Relaxed structures: Cmcm InBr(010) on I4/mmm SnF4(001)

4 cells of InBr(010) on 5 of SnF4(001), with [001] along [120]; the film is strained by +1.0% and +0.1% in the plane and −0.4% along its normal. The learned potential PET-MAD placed the film on the substrate, for up to three pairs of terminations. DFT then relaxed up to 6 Å on each side of the interface, with the rest of the substrate held and the rest of the film rigid, and the same atoms of each slab alone.

The interface (32 Br, 100 F, 32 In and 25 Sn atoms), relaxed in r2SCAN+rVV10:
189
Lattice="4.0647 8.1294 0 -8.1294 4.0647 0 0 0 57.6" pbc="T T F"
F -4.076 4.065 7.057
F -0.011 4.065 7.057
F -4.076 8.13 7.057
F -0.011 8.13 7.057
F 4.053 8.13 7.057
F -0.002 2.03 8.92
F -6.101 4.061 8.92
Sn -4.068 4.061 8.935
F -2.037 4.061 8.92
Sn -0.004 4.061 8.935
F 2.028 4.061 8.92
F -4.066 6.095 8.92
F -0.002 6.095 8.92
Sn -4.068 8.126 8.935
F -2.037 8.126 8.92
Sn -0.004 8.126 8.935
F 2.028 8.126 8.92
Sn 4.061 8.126 8.935
F -4.066 10.159 8.92
F -0.002 10.159 8.92
F -0.004 0.003 10.825
F -4.069 4.067 10.825
F -0.004 4.067 10.825
F -4.069 8.132 10.825
F -0.004 8.132 10.825
F -2.034 2.034 10.958
F -6.099 6.099 10.958
F -2.034 6.099 10.958
F 2.03 6.099 10.958
F -2.034 10.163 10.958
F -4.065 2.032 12.849
Sn -2.032 2.032 12.849
F 0 2.032 12.849
F -6.097 4.065 12.849
F -2.032 4.065 12.849
F 2.032 4.065 12.849
Sn -6.097 6.097 12.849
F -4.065 6.097 12.849
Sn -2.032 6.097 12.849
F 0 6.097 12.849
Sn 2.032 6.097 12.849
F -2.032 8.129 12.849
F 2.032 8.129 12.849
F -4.065 10.162 12.849
Sn -2.032 10.162 12.849
F -2.032 2.032 14.749
F -6.097 6.097 14.749
F -2.032 6.097 14.749
F 2.032 6.097 14.749
F -2.032 10.162 14.749
F 0 0 14.752
F -4.065 4.065 14.752
F 0 4.065 14.752
F -4.065 8.129 14.752
F 0 8.129 14.752
Sn 0 0 16.652
F -4.065 2.032 16.652
F 0 2.032 16.652
F -6.097 4.065 16.652
Sn -4.065 4.065 16.652
F -2.032 4.065 16.652
Sn 0 4.065 16.652
F 2.032 4.065 16.652
F -4.065 6.097 16.652
F 0 6.097 16.652
Sn -4.065 8.129 16.652
F -2.032 8.129 16.652
Sn 0 8.129 16.652
F 2.032 8.129 16.652
F -4.065 10.162 16.652
F 0 0 18.552
F -2.032 2.032 18.555
F -4.065 4.065 18.552
F 0 4.065 18.552
F -6.097 6.097 18.555
F -2.032 6.097 18.555
F 2.032 6.097 18.555
F -4.065 8.129 18.552
F 0 8.129 18.552
F -2.032 10.162 18.555
F -4.065 2.032 20.455
Sn -2.032 2.032 20.455
F 0 2.032 20.455
F -6.097 4.065 20.455
F -2.032 4.065 20.455
F 2.032 4.065 20.455
Sn -6.097 6.097 20.455
F -4.065 6.097 20.455
Sn -2.032 6.097 20.455
F 0 6.097 20.455
Sn 2.032 6.097 20.455
F -2.032 8.129 20.455
F 2.032 8.129 20.455
F -4.065 10.162 20.455
Sn -2.032 10.162 20.455
F -4.06 8.134 22.337
F -2.031 2.031 22.359
F -8.123 4.071 22.384
F -4.066 4.061 22.384
F -0.005 4.07 22.387
F -6.094 6.102 22.359
F -2.035 6.101 22.359
F 2.036 6.096 22.359
F 0.004 8.128 22.38
F -2.034 10.159 22.359
Sn -4.062 8.13 24.226
Sn -8.126 4.07 24.273
Sn -4.062 4.065 24.273
Sn 0.001 4.07 24.276
F 2.032 4.07 24.339
F -4.064 6.094 24.34
Sn 0.005 8.133 24.269
F -4.06 2.034 24.353
F 0.001 2.039 24.358
F -6.094 4.067 24.357
F -2.033 4.065 24.359
F 0 6.103 24.353
F -2.026 8.133 24.353
F 2.037 8.132 24.351
F -4.061 10.166 24.352
F -4.068 8.117 26.138
F -8.118 4.083 26.172
F -4.071 4.054 26.175
F -0.007 4.087 26.174
F 0.023 8.129 26.17
In -1.96 2.275 28.529
In -6.044 4.259 28.579
In 0.043 6.305 28.588
In -3.994 8.413 28.764
Br 1.156 3.219 29.273
Br -3.081 5.363 29.256
Br 2.968 7.43 29.294
Br -0.832 9.332 29.272
Br -1.925 2.387 31.571
Br -6.099 4.182 31.636
Br 0.001 6.222 31.634
Br -3.961 8.477 31.79
In 1.051 3.283 32.161
In -2.972 5.305 32.156
In 3.099 7.386 32.177
In -0.927 9.4 32.168
In 0.057 1.263 34.695
In -4.008 3.296 34.695
In 2.089 5.328 34.695
In -1.976 7.36 34.695
Br -0.959 4.314 35.268
Br -5.024 6.347 35.268
Br 1.073 8.379 35.268
Br -2.992 10.412 35.268
Br 0.058 1.266 37.669
Br -4.006 3.298 37.669
Br 2.091 5.33 37.669
Br -1.974 7.363 37.669
In -0.964 4.315 38.248
In -5.029 6.347 38.248
In 1.068 8.379 38.248
In -2.996 10.412 38.248
In -1.975 2.279 40.781
In -6.04 4.312 40.781
In 0.057 6.344 40.781
In -4.008 8.376 40.781
Br 1.073 3.298 41.353
Br -2.992 5.331 41.353
Br 3.105 7.363 41.353
Br -0.959 9.395 41.353
Br -1.974 2.282 43.755
Br -6.039 4.314 43.755
Br 0.058 6.346 43.755
Br -4.006 8.379 43.755
In 1.069 3.298 44.333
In -2.996 5.331 44.333
In 3.101 7.363 44.333
In -0.964 9.396 44.333
In 0.062 1.263 46.906
In -4.003 3.295 46.906
In 2.094 5.327 46.906
In -1.971 7.36 46.906
Br -0.957 4.32 47.464
Br -5.021 6.352 47.464
Br 1.076 8.384 47.464
Br -2.989 10.417 47.464
Br 0.055 1.265 49.882
Br -4.01 3.298 49.882
Br 2.087 5.33 49.882
Br -1.977 7.362 49.882
In -0.965 4.306 50.451
In -5.029 6.338 50.451
In 1.068 8.37 50.451
In -2.997 10.403 50.451

The strained slab of Cmcm InBr(010) alone (32 Br and 32 In atoms), relaxed in r2SCAN+rVV10:
64
Lattice="4.0647 8.1294 0 -8.1294 4.0647 0 0 0 35.84" pbc="T T F"
In -1.982 2.291 6.982
In -6.046 4.323 6.982
In 0.051 6.356 6.982
In -4.014 8.388 6.982
Br 1.068 3.317 7.55
Br -2.997 5.35 7.55
Br 3.1 7.382 7.55
Br -0.964 9.414 7.55
Br -1.98 2.3 9.97
Br -6.045 4.333 9.97
Br 0.052 6.365 9.97
Br -4.013 8.397 9.97
In 1.075 3.316 10.529
In -2.989 5.348 10.529
In 3.108 7.38 10.529
In -0.957 9.412 10.529
In 0.054 1.284 13.102
In -4.011 3.316 13.102
In 2.087 5.348 13.102
In -1.978 7.381 13.102
Br -0.962 4.335 13.675
Br -5.027 6.367 13.675
Br 1.07 8.4 13.675
Br -2.994 10.432 13.675
Br 0.056 1.286 16.076
Br -4.009 3.318 16.076
Br 2.088 5.351 16.076
Br -1.977 7.383 16.076
In -0.967 4.335 16.654
In -5.031 6.367 16.654
In 1.066 8.4 16.654
In -2.999 10.432 16.654
In -1.978 2.3 19.188
In -6.043 4.332 19.188
In 0.054 6.365 19.188
In -4.011 8.397 19.188
Br 1.07 3.319 19.76
Br -2.994 5.351 19.76
Br 3.103 7.383 19.76
Br -0.962 9.416 19.76
Br -1.977 2.302 22.162
Br -6.042 4.335 22.162
Br 0.056 6.367 22.162
Br -4.009 8.399 22.162
In 1.066 3.319 22.74
In -2.999 5.351 22.74
In 3.098 7.384 22.74
In -0.967 9.416 22.74
In 0.059 1.283 25.313
In -4.006 3.315 25.313
In 2.091 5.348 25.313
In -1.973 7.38 25.313
Br -0.959 4.34 25.871
Br -5.024 6.372 25.871
Br 1.073 8.405 25.871
Br -2.992 10.437 25.871
Br 0.053 1.286 28.289
Br -4.012 3.318 28.289
Br 2.085 5.35 28.289
Br -1.98 7.383 28.289
In -0.967 4.326 28.858
In -5.032 6.358 28.858
In 1.065 8.391 28.858
In -3 10.423 28.858
